Relaxed structures from a DFT study of these cases:
- tricarbonyl(1,3-cyclohexadiene)ruthenium adsorbed on a full inhibitor layer of acetylacetone (enol) (bound by Hacac → C5H7O2* + ½ H2; 2.5 per nm²) on bare Ru(0001)
- the reaction Ru(chd)(CO)3 → Ru(chd)(CO)2* + CO* (Ru(chd)(CO)3 = tricarbonyl(1,3-cyclohexadiene)ruthenium) at a full inhibitor layer of acetylacetone (enol) (bound by Hacac → C5H7O2* + ½ H2; 2.5 per nm²) on bare Ru(0001)
- the reaction Ru(chd)(CO)3 → C9H7O3Ru* + H* (by C-H scission; Ru(chd)(CO)3 = tricarbonyl(1,3-cyclohexadiene)ruthenium) at a full inhibitor layer of acetylacetone (enol) (bound by Hacac → C5H7O2* + ½ H2; 2.5 per nm²) on bare Ru(0001)
- the reaction [C5H7O2]* + Ru(chd)(CO)3 → [C5H7O2]Ru(chd)(CO)2* + CO (Ru(chd)(CO)3 = tricarbonyl(1,3-cyclohexadiene)ruthenium) at a full inhibitor layer of acetylacetone (enol) (bound by Hacac → C5H7O2* + ½ H2; 2.5 per nm²) on bare Ru(0001)
- tricarbonyl(1,3-cyclohexadiene)ruthenium adsorbed on a full inhibitor layer of acetylacetone (enol) (bound by Hacac → C5H7O2* + ½ H2; 2.5 per nm²), less one molecule per cell, on bare Ru(0001)
- the reaction Ru(chd)(CO)3 → C9H7O3Ru* + H* (by C-H scission; Ru(chd)(CO)3 = tricarbonyl(1,3-cyclohexadiene)ruthenium) at a full inhibitor layer of acetylacetone (enol) (bound by Hacac → C5H7O2* + ½ H2; 2.5 per nm²), less one molecule per cell, on bare Ru(0001)
- the reaction [C5H7O2]* + Ru(chd)(CO)3 → [C5H7O2]Ru(chd)(CO)2* + CO (Ru(chd)(CO)3 = tricarbonyl(1,3-cyclohexadiene)ruthenium) at a full inhibitor layer of acetylacetone (enol) (bound by Hacac → C5H7O2* + ½ H2; 2.5 per nm²), less one molecule per cell, on bare Ru(0001)

They can include metastable forms and reference structures, such as a clean host or a free molecule. Learned potentials proposed many of the starting structures, and made any amorphous part.

A slab (C29H36O11Ru101), relaxed in r2SCAN+rVV10 with the first 50 atoms held:
177
Lattice="13.485 0 0 -6.7425 11.6784 0 0 0 27.5" pbc="T T F"
Ru 0 1.557 6
Ru 2.697 1.557 6
Ru 5.394 1.557 6
Ru 8.091 1.557 6
Ru 10.788 1.557 6
Ru -1.349 3.893 6
Ru 1.348 3.893 6
Ru 4.045 3.893 6
Ru 6.742 3.893 6
Ru 9.439 3.893 6
Ru -2.697 6.229 6
Ru 0 6.229 6
Ru 2.697 6.229 6
Ru 5.394 6.229 6
Ru 8.091 6.229 6
Ru -4.046 8.564 6
Ru -1.349 8.564 6
Ru 1.348 8.564 6
Ru 4.045 8.564 6
Ru 6.742 8.564 6
Ru -5.394 10.9 6
Ru -2.697 10.9 6
Ru 0 10.9 6
Ru 2.697 10.9 6
Ru 5.394 10.9 6
Ru 1.348 0.779 8.126
Ru 4.045 0.779 8.126
Ru 6.742 0.779 8.126
Ru 9.439 0.779 8.126
Ru 12.136 0.779 8.126
Ru 0 3.114 8.126
Ru 2.697 3.114 8.126
Ru 5.394 3.114 8.126
Ru 8.091 3.114 8.126
Ru 10.788 3.114 8.126
Ru -1.349 5.45 8.126
Ru 1.348 5.45 8.126
Ru 4.045 5.45 8.126
Ru 6.742 5.45 8.126
Ru 9.439 5.45 8.126
Ru -2.697 7.786 8.126
Ru 0 7.786 8.126
Ru 2.697 7.786 8.126
Ru 5.394 7.786 8.126
Ru 8.091 7.786 8.126
Ru -4.046 10.121 8.126
Ru -1.349 10.121 8.126
Ru 1.348 10.121 8.126
Ru 4.045 10.121 8.126
Ru 6.742 10.121 8.126
Ru 5.398 1.56 10.247
Ru 1.357 3.893 10.237
Ru 4.045 3.891 10.245
Ru 6.746 3.893 10.247
Ru 9.445 3.894 10.247
Ru 2.71 6.224 10.24
Ru 5.395 6.223 10.232
Ru 1.348 8.572 10.246
Ru -2.698 10.898 10.216
Ru 0.007 10.91 10.247
Ru 2.703 10.911 10.223
Ru 5.384 10.899 10.235
Ru -0.003 1.547 10.253
Ru 2.694 1.549 10.25
Ru 8.1 1.551 10.257
Ru 10.788 1.558 10.256
Ru -1.345 3.9 10.253
Ru -2.698 6.23 10.261
Ru 0.004 6.223 10.257
Ru 8.099 6.227 10.273
Ru -4.057 8.547 10.258
Ru -1.353 8.565 10.259
Ru 4.046 8.564 10.275
Ru 6.736 8.579 10.289
Ru -5.413 10.895 10.262
Ru 1.349 0.811 12.334
Ru 4.045 0.786 12.338
Ru 6.72 0.775 12.302
Ru 12.172 0.777 12.286
Ru -0.004 3.108 12.271
Ru 2.711 3.105 12.263
Ru 5.388 3.099 12.261
Ru 8.088 3.115 12.307
Ru 10.846 3.112 12.287
Ru -1.334 5.428 12.281
Ru 6.753 5.434 12.272
Ru 1.3 5.452 12.348
Ru 9.461 5.455 12.35
Ru 5.386 7.744 12.346
Ru -2.69 7.777 12.34
Ru -0.016 7.794 12.259
Ru 2.664 7.794 12.304
Ru 8.08 7.786 12.3
Ru -4.02 10.123 12.273
Ru -1.362 10.127 12.269
Ru 1.335 10.098 12.32
Ru 4.038 10.139 12.295
Ru 9.507 0.816 12.437
Ru 4.09 5.367 12.421
Ru 6.759 10.147 12.464
H 5.353 9.353 13.278
C -2.974 11.199 14.095
H -3.748 10.384 14.215
O 6.865 0.641 14.417
O 1.924 1.044 14.366
C 9.424 1.867 14.433
C 4.824 5.755 14.427
C 2.343 6.202 14.441
O 2.595 7.514 14.404
C 3.227 0.803 14.539
O 8.274 2.693 14.484
H 6.9 5.088 14.527
C 3.476 5.3 14.508
C 1.011 5.722 14.523
C 9.396 5.772 14.514
H 8.532 6.442 14.541
O 5.061 7.142 14.501
O -2.649 7.656 14.502
C 1.038 10.109 14.491
C 1.192 11.522 14.455
C 9.239 0.46 14.557
H 7.51 2.018 14.565
H 10.923 3.452 14.607
H 4.125 7.541 14.582
H 7.331 7.961 14.579
H -2.056 10.894 14.609
C 7.13 10.126 14.653
H -5.575 10.872 14.703
H 0.272 6.475 14.772
H 0.06 9.763 14.813
H 3.292 4.297 14.872
H 1.857 9.528 14.902
H 0.854 4.748 14.977
C -2.96 6.503 15.025
H 3.304 11.547 14.966
C 10.589 2.529 15.107
H 5.694 3.908 15.058
H 9.18 4.859 15.063
C 5.936 4.973 15.051
H 5.647 11.661 15.095
H 11.443 1.857 15.163
C 7.608 8.806 15.247
H -4.787 8.789 15.332
C 5.98 10.674 15.412
C 3.932 1.606 15.508
H 1.639 2.144 15.536
H -1.534 8.153 15.488
H 4.985 1.403 15.652
H 10.286 2.81 16.124
H 6.103 5.32 16.079
C -2.196 6.036 16.134
C 5.03 9.853 16.101
H 3.987 10.118 16.238
O 1.975 2.706 16.287
O -0.921 8.009 16.277
C 3.295 2.46 16.354
H -2.433 5.074 16.562
C 6.976 8.532 16.595
C -1.214 6.796 16.718
C 5.565 8.708 16.741
H 7.435 7.743 17.185
H 3.807 4.264 17.362
H 4.943 8.067 17.355
H 5.033 2.978 17.485
C 3.965 3.185 17.463
H 0.66 6.314 17.549
Ru 6.508 10.47 17.621
C -5.149 11.024 17.587
O -4.024 11.245 17.56
C -0.387 6.349 17.863
C 12.435 0.457 18.068
H -0.687 5.364 18.213
O 11.948 1.478 18.264
H 3.523 2.884 18.416
H -0.456 7.071 18.679
C 6.469 9.811 19.411
O 6.449 9.408 20.485

A slab (C29H36O11Ru101), relaxed in r2SCAN+rVV10 with the first 50 atoms held:
177
Lattice="13.485 0 0 -6.7425 11.6784 0 0 0 27.5" pbc="T T F"
Ru 0 1.557 6
Ru 2.697 1.557 6
Ru 5.394 1.557 6
Ru 8.091 1.557 6
Ru 10.788 1.557 6
Ru -1.349 3.893 6
Ru 1.348 3.893 6
Ru 4.045 3.893 6
Ru 6.742 3.893 6
Ru 9.439 3.893 6
Ru -2.697 6.229 6
Ru 0 6.229 6
Ru 2.697 6.229 6
Ru 5.394 6.229 6
Ru 8.091 6.229 6
Ru -4.046 8.564 6
Ru -1.349 8.564 6
Ru 1.348 8.564 6
Ru 4.045 8.564 6
Ru 6.742 8.564 6
Ru -5.394 10.9 6
Ru -2.697 10.9 6
Ru 0 10.9 6
Ru 2.697 10.9 6
Ru 5.394 10.9 6
Ru 1.348 0.779 8.126
Ru 4.045 0.779 8.126
Ru 6.742 0.779 8.126
Ru 9.439 0.779 8.126
Ru 12.136 0.779 8.126
Ru 0 3.114 8.126
Ru 2.697 3.114 8.126
Ru 5.394 3.114 8.126
Ru 8.091 3.114 8.126
Ru 10.788 3.114 8.126
Ru -1.349 5.45 8.126
Ru 1.348 5.45 8.126
Ru 4.045 5.45 8.126
Ru 6.742 5.45 8.126
Ru 9.439 5.45 8.126
Ru -2.697 7.786 8.126
Ru 0 7.786 8.126
Ru 2.697 7.786 8.126
Ru 5.394 7.786 8.126
Ru 8.091 7.786 8.126
Ru -4.046 10.121 8.126
Ru -1.349 10.121 8.126
Ru 1.348 10.121 8.126
Ru 4.045 10.121 8.126
Ru 6.742 10.121 8.126
Ru -0.001 1.554 10.25
Ru 2.683 1.555 10.238
Ru 5.399 1.56 10.237
Ru 1.357 3.894 10.245
Ru 2.709 6.219 10.244
Ru 5.397 6.226 10.239
Ru 1.35 8.572 10.245
Ru -2.697 10.889 10.242
Ru 0.012 10.91 10.237
Ru 2.715 10.906 10.225
Ru 8.103 1.552 10.259
Ru 10.785 1.551 10.255
Ru -1.342 3.893 10.252
Ru 4.032 3.897 10.25
Ru 6.75 3.897 10.256
Ru 9.442 3.898 10.256
Ru -2.706 6.233 10.257
Ru 0.01 6.217 10.26
Ru 8.092 6.242 10.259
Ru -4.048 8.55 10.26
Ru -1.35 8.565 10.256
Ru 4.043 8.558 10.268
Ru 6.744 8.564 10.278
Ru -5.402 10.901 10.256
Ru 5.381 10.901 10.251
Ru 5.412 3.122 12.248
Ru 1.31 0.778 12.324
Ru 4.039 0.79 12.272
Ru 6.704 0.782 12.282
Ru 12.14 0.769 12.282
Ru 2.73 3.04 12.332
Ru -0.009 3.104 12.274
Ru 8.092 3.116 12.317
Ru 10.845 3.105 12.28
Ru -1.327 5.432 12.275
Ru 6.749 5.43 12.277
Ru 9.475 5.429 12.345
Ru -2.641 7.781 12.323
Ru -0.009 7.78 12.258
Ru 2.671 7.808 12.297
Ru 5.372 7.775 12.322
Ru -4.028 10.118 12.281
Ru -1.347 10.131 12.265
Ru 1.31 10.106 12.307
Ru 4.062 10.133 12.286
Ru 6.681 10.137 12.304
Ru 4.095 5.387 12.444
Ru 1.311 5.454 12.359
Ru 8.064 7.822 12.43
Ru 9.491 0.81 12.472
H 4.005 0.858 14.146
C 3.56 1.931 14.174
O 6.752 0.675 14.383
O 1.441 0.918 14.448
C 4.819 5.873 14.438
C 2.32 6.276 14.444
O 2.556 7.589 14.392
C 8.158 9.019 14.424
O -4.175 9.824 14.429
C 0.786 10.095 14.428
H 6.612 10.584 14.445
C 1.03 11.499 14.436
C 9.368 1.762 14.464
O 8.261 2.655 14.499
C 3.476 5.403 14.524
C 9.745 5.534 14.502
C 1 5.76 14.534
C -3.894 6.953 14.466
O 5.042 7.277 14.511
O -2.783 7.717 14.49
C 9.107 0.364 14.575
H 7.464 2.024 14.568
H 11.016 3.191 14.601
H 6.878 5.139 14.562
C 8.311 7.613 14.575
H 4.098 7.652 14.585
H -3.416 9.171 14.557
H 4.299 2.513 14.73
H -0.243 9.821 14.676
H -2.747 5.237 14.832
H 0.225 6.477 14.801
C 2.309 1.785 14.882
H 3.303 4.415 14.921
H 1.526 9.446 14.885
H 0.886 4.777 14.986
H 8.946 4.949 14.95
H 7.485 7.073 15.016
C 7.003 9.736 15.047
H 3.125 11.401 15.008
C 10.565 2.345 15.144
C 5.921 5.107 15.108
H 5.658 4.053 15.198
H 11.338 1.591 15.257
H 6.187 9.051 15.254
H 0.303 1.051 15.517
H 7.357 10.202 15.975
C 2.015 2.505 16.078
H 10.276 2.72 16.135
H 6.104 5.515 16.111
O -0.076 1.458 16.359
H 2.745 3.19 16.485
C -2.185 10.068 16.545
O -2.209 11.222 16.558
C 0.839 2.332 16.756
C -0.258 8.068 16.822
Ru -2.123 8.207 16.782
H 9.066 6.413 17.001
H -2.23 5.26 17.051
O 0.852 7.973 17.135
O 3.877 7.058 17.537
C 3.318 6.08 17.55
C -3.614 6.786 17.625
C -2.347 6.143 17.675
H -0.487 3.598 17.802
C 0.464 3.089 17.975
H 1.222 3.826 18.233
H -4.626 8.634 18.222
C -3.717 8.045 18.253
H -0.503 5.939 18.745
H 0.312 2.406 18.814
C -2.467 8.484 18.846
C -1.551 6.15 18.966
H -2.445 9.507 19.213
H -1.902 5.334 19.612
C -1.682 7.501 19.688
H -0.695 7.92 19.896
H -2.178 7.379 20.658

A slab (C28H36O10Ru101), relaxed in r2SCAN+rVV10 with the first 50 atoms held:
175
Lattice="13.485 0 0 -6.7425 11.6784 0 0 0 27.5" pbc="T T F"
Ru 0 1.557 6
Ru 2.697 1.557 6
Ru 5.394 1.557 6
Ru 8.091 1.557 6
Ru 10.788 1.557 6
Ru -1.349 3.893 6
Ru 1.348 3.893 6
Ru 4.045 3.893 6
Ru 6.742 3.893 6
Ru 9.439 3.893 6
Ru -2.697 6.229 6
Ru 0 6.229 6
Ru 2.697 6.229 6
Ru 5.394 6.229 6
Ru 8.091 6.229 6
Ru -4.046 8.564 6
Ru -1.349 8.564 6
Ru 1.348 8.564 6
Ru 4.045 8.564 6
Ru 6.742 8.564 6
Ru -5.394 10.9 6
Ru -2.697 10.9 6
Ru 0 10.9 6
Ru 2.697 10.9 6
Ru 5.394 10.9 6
Ru 1.348 0.779 8.126
Ru 4.045 0.779 8.126
Ru 6.742 0.779 8.126
Ru 9.439 0.779 8.126
Ru 12.136 0.779 8.126
Ru 0 3.114 8.126
Ru 2.697 3.114 8.126
Ru 5.394 3.114 8.126
Ru 8.091 3.114 8.126
Ru 10.788 3.114 8.126
Ru -1.349 5.45 8.126
Ru 1.348 5.45 8.126
Ru 4.045 5.45 8.126
Ru 6.742 5.45 8.126
Ru 9.439 5.45 8.126
Ru -2.697 7.786 8.126
Ru 0 7.786 8.126
Ru 2.697 7.786 8.126
Ru 5.394 7.786 8.126
Ru 8.091 7.786 8.126
Ru -4.046 10.121 8.126
Ru -1.349 10.121 8.126
Ru 1.348 10.121 8.126
Ru 4.045 10.121 8.126
Ru 6.742 10.121 8.126
Ru -0.001 1.554 10.249
Ru 2.683 1.556 10.237
Ru 5.399 1.561 10.238
Ru 1.357 3.893 10.245
Ru 2.709 6.22 10.244
Ru 5.397 6.226 10.239
Ru 1.35 8.572 10.245
Ru -2.698 10.888 10.242
Ru 0.012 10.91 10.237
Ru 2.715 10.906 10.225
Ru 8.103 1.553 10.259
Ru 10.785 1.552 10.254
Ru -1.343 3.893 10.253
Ru 4.032 3.898 10.251
Ru 6.749 3.897 10.256
Ru 9.442 3.899 10.256
Ru -2.707 6.232 10.258
Ru 0.01 6.217 10.26
Ru 8.092 6.242 10.259
Ru -4.048 8.55 10.261
Ru -1.35 8.565 10.256
Ru 4.043 8.558 10.268
Ru 6.744 8.563 10.278
Ru -5.403 10.901 10.256
Ru 5.381 10.902 10.251
Ru 5.412 3.123 12.25
Ru 1.31 0.779 12.323
Ru 4.038 0.789 12.273
Ru 6.704 0.783 12.282
Ru 12.14 0.769 12.281
Ru 2.73 3.041 12.334
Ru -0.009 3.103 12.274
Ru 8.091 3.117 12.317
Ru 10.845 3.105 12.28
Ru -1.327 5.433 12.275
Ru 6.749 5.43 12.278
Ru 9.475 5.43 12.346
Ru -2.641 7.782 12.323
Ru -0.008 7.78 12.258
Ru 2.671 7.809 12.296
Ru 5.372 7.775 12.323
Ru -4.029 10.119 12.281
Ru -1.347 10.131 12.264
Ru 1.31 10.107 12.306
Ru 4.062 10.134 12.285
Ru 6.682 10.138 12.303
Ru 4.095 5.388 12.448
Ru 1.312 5.454 12.355
Ru 8.064 7.822 12.429
Ru 9.491 0.811 12.472
H 4.002 0.845 14.143
C 3.564 1.923 14.175
O 6.751 0.676 14.381
O 1.431 0.931 14.443
C 4.817 5.877 14.444
C 2.321 6.282 14.445
O 2.555 7.593 14.389
C 8.161 9.02 14.426
O -4.173 9.824 14.431
C 0.783 10.096 14.427
H 6.618 10.586 14.447
C 1.028 11.499 14.436
C 9.366 1.762 14.464
O 8.26 2.655 14.498
C 3.475 5.408 14.531
C 9.748 5.535 14.504
C 0.999 5.766 14.525
C -3.891 6.954 14.468
O 5.041 7.281 14.513
O -2.781 7.719 14.491
C 9.105 0.363 14.575
H 7.463 2.024 14.567
H 11.01 3.193 14.606
H 6.877 5.149 14.578
C 8.313 7.613 14.575
H 4.097 7.656 14.585
H -3.414 9.17 14.557
H 4.308 2.494 14.734
H -0.246 9.821 14.674
H -2.744 5.238 14.833
H 0.224 6.481 14.793
C 2.313 1.781 14.883
H 3.301 4.419 14.927
H 1.523 9.446 14.885
H 0.882 4.782 14.972
H 8.949 4.951 14.952
H 7.488 7.072 15.015
C 7.005 9.737 15.049
H 3.122 11.4 15.008
C 10.562 2.345 15.146
C 5.917 5.111 15.118
H 5.656 4.056 15.199
H 11.337 1.592 15.257
H 6.187 9.053 15.25
H 0.293 1.075 15.511
H 7.356 10.201 15.979
C 2.032 2.487 16.091
H 10.271 2.716 16.137
H 6.088 5.514 16.125
O -0.076 1.473 16.362
H 2.782 3.144 16.508
C -2.169 10.073 16.538
O -2.187 11.227 16.54
C 0.857 2.321 16.773
C -0.255 8.057 16.827
Ru -2.121 8.213 16.785
H 9.047 6.447 17.008
H -2.262 5.269 17.067
O 0.854 7.953 17.134
C -3.63 6.812 17.631
C -2.37 6.156 17.685
H -0.397 3.654 17.829
C 0.501 3.056 18.011
H -4.622 8.673 18.221
H 1.304 3.715 18.33
C -3.72 8.074 18.255
H 0.259 2.355 18.812
H -0.534 5.927 18.764
C -2.466 8.503 18.848
C -1.579 6.158 18.981
H -2.434 9.527 19.211
H -1.946 5.354 19.631
C -1.687 7.516 19.693
H -0.693 7.925 19.888
H -2.176 7.409 20.669

A slab (C24H29O9Ru101), relaxed in r2SCAN+rVV10 with the first 50 atoms held:
163
Lattice="13.485 0 0 -6.7425 11.6784 0 0 0 27.5" pbc="T T F"
Ru 0 1.557 6
Ru 2.697 1.557 6
Ru 5.394 1.557 6
Ru 8.091 1.557 6
Ru 10.788 1.557 6
Ru -1.349 3.893 6
Ru 1.348 3.893 6
Ru 4.045 3.893 6
Ru 6.742 3.893 6
Ru 9.439 3.893 6
Ru -2.697 6.229 6
Ru 0 6.229 6
Ru 2.697 6.229 6
Ru 5.394 6.229 6
Ru 8.091 6.229 6
Ru -4.046 8.564 6
Ru -1.349 8.564 6
Ru 1.348 8.564 6
Ru 4.045 8.564 6
Ru 6.742 8.564 6
Ru -5.394 10.9 6
Ru -2.697 10.9 6
Ru 0 10.9 6
Ru 2.697 10.9 6
Ru 5.394 10.9 6
Ru 1.348 0.779 8.126
Ru 4.045 0.779 8.126
Ru 6.742 0.779 8.126
Ru 9.439 0.779 8.126
Ru 12.136 0.779 8.126
Ru 0 3.114 8.126
Ru 2.697 3.114 8.126
Ru 5.394 3.114 8.126
Ru 8.091 3.114 8.126
Ru 10.788 3.114 8.126
Ru -1.349 5.45 8.126
Ru 1.348 5.45 8.126
Ru 4.045 5.45 8.126
Ru 6.742 5.45 8.126
Ru 9.439 5.45 8.126
Ru -2.697 7.786 8.126
Ru 0 7.786 8.126
Ru 2.697 7.786 8.126
Ru 5.394 7.786 8.126
Ru 8.091 7.786 8.126
Ru -4.046 10.121 8.126
Ru -1.349 10.121 8.126
Ru 1.348 10.121 8.126
Ru 4.045 10.121 8.126
Ru 6.742 10.121 8.126
Ru -0.003 1.562 10.242
Ru 5.401 1.554 10.234
Ru 8.1 1.551 10.247
Ru 10.79 1.552 10.247
Ru -1.347 3.906 10.249
Ru 6.763 3.911 10.233
Ru -2.706 6.231 10.249
Ru 5.397 6.222 10.238
Ru 1.347 8.573 10.245
Ru -5.398 10.893 10.218
Ru -2.709 10.892 10.23
Ru 0.002 10.901 10.245
Ru 2.702 10.905 10.226
Ru 2.683 1.56 10.262
Ru 1.362 3.893 10.259
Ru 4.02 3.903 10.259
Ru 9.443 3.894 10.25
Ru 0.006 6.222 10.256
Ru 2.71 6.216 10.252
Ru 8.087 6.24 10.255
Ru -4.042 8.569 10.259
Ru -1.353 8.564 10.259
Ru 4.039 8.558 10.263
Ru 6.741 8.569 10.264
Ru 5.391 10.907 10.252
Ru 5.445 3.138 12.247
Ru 12.14 0.719 12.278
Ru 6.737 0.754 12.277
Ru -0.02 3.127 12.311
Ru 8.098 3.118 12.295
Ru 10.81 3.108 12.268
Ru 6.749 5.441 12.268
Ru 9.461 5.427 12.323
Ru -1.336 5.458 12.266
Ru 1.306 5.478 12.35
Ru -2.675 7.773 12.313
Ru -0.008 7.786 12.26
Ru 2.666 7.808 12.289
Ru 5.38 7.792 12.314
Ru 8.08 7.828 12.344
Ru -1.369 10.112 12.297
Ru 1.316 10.101 12.323
Ru 4.074 10.134 12.276
Ru 6.701 10.141 12.284
Ru 1.295 0.744 12.407
Ru 4.044 0.804 12.36
Ru 9.494 0.802 12.432
Ru 2.709 3.051 12.449
Ru 4.09 5.424 12.446
Ru -4.109 10.157 12.356
C 4.171 2.354 13.856
C -2.995 11.073 13.853
C 1.053 1.938 13.981
O 5.204 2.879 14.337
O -2.049 10.402 14.345
O 6.856 0.638 14.366
C 9.409 1.815 14.418
H 11.116 3.221 14.407
C 2.315 6.283 14.44
C -3.897 6.868 14.42
O -2.804 7.625 14.42
O 2.522 7.601 14.382
C 1.157 11.494 14.441
O 0.124 2.597 14.478
O 8.28 2.667 14.474
C 9.729 5.455 14.477
C 0.996 5.763 14.522
C 4.817 5.958 14.498
O 4.979 7.369 14.475
H 4.014 7.711 14.53
C 1.008 10.084 14.501
C 9.211 0.414 14.553
H 7.494 2.015 14.553
C 3.491 5.446 14.551
C 8.302 7.542 14.566
Ru 2.808 1.191 14.704
H 6.801 5.02 14.699
H 7.419 6.936 14.675
H -2.759 5.162 14.795
H 0.229 6.484 14.801
H 0.034 9.716 14.802
H 3.344 4.452 14.948
H 0.865 4.769 14.937
H 8.928 4.878 14.927
H 1.849 9.539 14.91
C 10.635 2.429 15.013
H 3.266 11.49 14.973
H 11.397 1.668 15.168
H -3.36 8.841 15.212
C 8.254 8.766 15.245
H 7.013 10.46 15.247
C 5.928 5.32 15.295
H 6.13 8.91 15.315
O -4.138 9.349 15.633
C 7.006 9.445 15.659
H 5.59 4.416 15.786
H 10.383 2.907 15.967
H 5.28 1.04 16.094
H 6.253 6.037 16.053
C 4.248 0.986 16.425
H 3.994 3.168 16.379
H 0.588 0.583 16.505
C 3.525 2.203 16.509
H 1.463 2.94 16.489
C 1.656 0.736 16.633
C 2.115 2.08 16.571
H 6.989 9.537 16.749
H -2.548 10.58 16.828
C -2.857 11.506 17.308
H -4.749 10.488 17.554
C -4.359 11.5 17.596
H -2.281 11.584 18.239
H 2.187 0.194 18.61

A slab (C24H29O9Ru101), relaxed in r2SCAN+rVV10 with the first 50 atoms held:
163
Lattice="13.485 0 0 -6.7425 11.6784 0 0 0 27.5" pbc="T T F"
Ru 0 1.557 6
Ru 2.697 1.557 6
Ru 5.394 1.557 6
Ru 8.091 1.557 6
Ru 10.788 1.557 6
Ru -1.349 3.893 6
Ru 1.348 3.893 6
Ru 4.045 3.893 6
Ru 6.742 3.893 6
Ru 9.439 3.893 6
Ru -2.697 6.229 6
Ru 0 6.229 6
Ru 2.697 6.229 6
Ru 5.394 6.229 6
Ru 8.091 6.229 6
Ru -4.046 8.564 6
Ru -1.349 8.564 6
Ru 1.348 8.564 6
Ru 4.045 8.564 6
Ru 6.742 8.564 6
Ru -5.394 10.9 6
Ru -2.697 10.9 6
Ru 0 10.9 6
Ru 2.697 10.9 6
Ru 5.394 10.9 6
Ru 1.348 0.779 8.126
Ru 4.045 0.779 8.126
Ru 6.742 0.779 8.126
Ru 9.439 0.779 8.126
Ru 12.136 0.779 8.126
Ru 0 3.114 8.126
Ru 2.697 3.114 8.126
Ru 5.394 3.114 8.126
Ru 8.091 3.114 8.126
Ru 10.788 3.114 8.126
Ru -1.349 5.45 8.126
Ru 1.348 5.45 8.126
Ru 4.045 5.45 8.126
Ru 6.742 5.45 8.126
Ru 9.439 5.45 8.126
Ru -2.697 7.786 8.126
Ru 0 7.786 8.126
Ru 2.697 7.786 8.126
Ru 5.394 7.786 8.126
Ru 8.091 7.786 8.126
Ru -4.046 10.121 8.126
Ru -1.349 10.121 8.126
Ru 1.348 10.121 8.126
Ru 4.045 10.121 8.126
Ru 6.742 10.121 8.126
Ru -0.004 1.563 10.242
Ru 5.401 1.554 10.234
Ru 8.1 1.552 10.247
Ru 10.79 1.552 10.247
Ru -1.347 3.907 10.249
Ru 6.763 3.911 10.233
Ru -2.706 6.231 10.249
Ru 5.396 6.222 10.237
Ru 1.346 8.574 10.245
Ru -5.398 10.892 10.218
Ru -2.709 10.891 10.23
Ru 0.002 10.901 10.245
Ru 2.702 10.905 10.226
Ru 2.683 1.559 10.262
Ru 1.362 3.893 10.26
Ru 4.019 3.903 10.258
Ru 9.442 3.894 10.251
Ru 0.006 6.222 10.256
Ru 2.71 6.217 10.252
Ru 8.087 6.239 10.255
Ru -4.043 8.57 10.259
Ru -1.353 8.564 10.259
Ru 4.038 8.558 10.263
Ru 6.74 8.568 10.264
Ru 5.391 10.907 10.252
Ru 5.445 3.139 12.246
Ru 12.139 0.719 12.278
Ru 6.737 0.754 12.276
Ru -0.021 3.127 12.311
Ru 8.097 3.117 12.295
Ru 10.81 3.108 12.269
Ru 6.748 5.441 12.269
Ru 9.461 5.427 12.323
Ru -1.336 5.459 12.266
Ru 1.306 5.479 12.35
Ru -2.676 7.774 12.313
Ru -0.01 7.786 12.26
Ru 2.665 7.808 12.289
Ru 5.38 7.792 12.313
Ru 8.079 7.828 12.344
Ru -1.37 10.112 12.298
Ru 1.315 10.101 12.324
Ru 4.074 10.135 12.277
Ru 6.7 10.141 12.284
Ru 1.296 0.744 12.407
Ru 4.043 0.804 12.36
Ru 9.493 0.801 12.431
Ru 2.707 3.051 12.448
Ru 4.088 5.424 12.446
Ru -4.109 10.156 12.355
C 4.173 2.353 13.854
C -2.999 11.073 13.856
C 1.054 1.94 13.98
O 5.206 2.878 14.336
O -2.051 10.404 14.347
O 6.858 0.641 14.367
C 9.409 1.819 14.414
H 11.118 3.224 14.388
C 2.316 6.282 14.44
C -3.899 6.874 14.42
O -2.805 7.631 14.422
O 2.522 7.601 14.381
C 1.159 11.497 14.442
O 0.125 2.597 14.478
O 8.279 2.669 14.472
C 9.725 5.461 14.477
C 0.998 5.761 14.523
C 4.818 5.96 14.493
O 4.978 7.372 14.472
H 4.013 7.713 14.528
C 1.009 10.087 14.502
C 9.213 0.418 14.553
H 7.494 2.015 14.552
C 3.493 5.447 14.552
C 8.3 7.55 14.567
Ru 2.809 1.192 14.704
H 6.811 5.042 14.679
H 7.418 6.945 14.677
H -2.763 5.168 14.796
H 0.23 6.481 14.804
H 0.035 9.721 14.803
H 3.348 4.453 14.95
H 0.869 4.767 14.939
H 8.924 4.886 14.928
H 1.849 9.541 14.91
C 10.636 2.437 15.001
H 3.268 11.495 14.974
H 11.398 1.677 15.163
H -3.361 8.846 15.218
C 8.253 8.772 15.248
H 6.992 10.454 15.218
C 5.935 5.324 15.281
H 6.129 8.897 15.339
O -4.139 9.353 15.64
C 7.004 9.45 15.659
H 5.608 4.409 15.759
H 10.386 2.926 15.95
H 6.254 6.034 16.048
H 5.282 1.048 16.093
C 4.25 0.991 16.425
H 3.991 3.173 16.379
H 0.592 0.577 16.502
C 3.524 2.207 16.508
H 1.461 2.939 16.488
C 1.659 0.735 16.633
C 2.115 2.08 16.569
H 6.998 9.575 16.745
H -2.541 10.586 16.831
C -2.852 11.513 17.31
H -4.74 10.491 17.562
C -4.353 11.504 17.599
H -2.275 11.592 18.241
H 2.193 0.202 18.612
